Relaxed crystal structures

Ac2Zr2O7 (Fd-3m), relaxed in HSE06:
{"group": "Fd-3m", "origin": 2, "cell": {"a": 10.976}, "sites": [["Ac", "16c", 0, 0, 0], ["Zr", "16d", 0.5, 0.5, 0.5], ["O", "8a", 0.125, 0.125, 0.125], ["O", "48f", 0.4229, 0.125, 0.125]]}

Sm2Ti2O7 (Fd-3m), relaxed in HSE06:
{"group": "Fd-3m", "origin": 2, "cell": {"a": 10.206}, "sites": [["Sm", "16c", 0, 0, 0], ["Ti", "16d", 0.5, 0.5, 0.5], ["O", "8a", 0.125, 0.125, 0.125], ["O", "48f", 0.4239, 0.125, 0.125]]}

Ac2Zr2O7 (P21), relaxed in HSE06:
{"group": "P2_1", "cell": {"a": 8.204, "b": 5.853, "c": 13.99, "beta": 98.41}, "sites": [["Ac", "2a", 0.1434, 0, 0.0734], ["Ac", "2a", 0.2248, 0.4655, 0.399], ["Ac", "2a", 0.2795, 0.9601, 0.6149], ["Ac", "2a", 0.3565, 0.459, 0.9151], ["Zr", "2a", 0.0291, 0.4667, 0.6127], ["Zr", "2a", 0.0785, 0.9679, 0.8172], ["Zr", "2a", 0.4191, 0.4706, 0.1809], ["Zr", "2a", 0.4734, 0.9669, 0.3863], ["O", "2a", 0.0229, 0.1697, 0.6875], ["O", "2a", 0.0415, 0.7362, 0.5111], ["O", "2a", 0.0914, 0.2235, 0.9182], ["O", "2a", 0.1004, 0.7029, 0.713], ["O", "2a", 0.1178, 0.7387, 0.9251], ["O", "2a", 0.1758, 0.4037, 0.2008], ["O", "2a", 0.2258, 1.029, 0.4008], ["O", "2a", 0.2713, 0.3919, 0.5862], ["O", "2a", 0.3258, 0.0442, 0.8042], ["O", "2a", 0.382, 0.7292, 0.0872], ["O", "2a", 0.4027, 0.2412, 0.0689], ["O", "2a", 0.4317, 0.6637, 0.314], ["O", "2a", 0.4657, 0.7382, 0.513], ["O", "2a", 0.5041, 0.695, 0.7166]]}

Ac2Zr2O7 (Imma), relaxed in HSE06:
{"group": "Imma", "cell": {"a": 7.742, "b": 10.945, "c": 7.801}, "sites": [["Ac", "4a", 0, 0, 0], ["Ac", "4d", 0.25, 0.25, 0.75], ["Zr", "4c", 0.25, 0.25, 0.25], ["Zr", "4b", 0, 0, 0.5], ["O", "4e", 0, 0.25, 0.1508], ["O", "8h", 0, 0.3961, 0.7325], ["O", "16j", 0.2055, 0.3824, 0.4409]]}
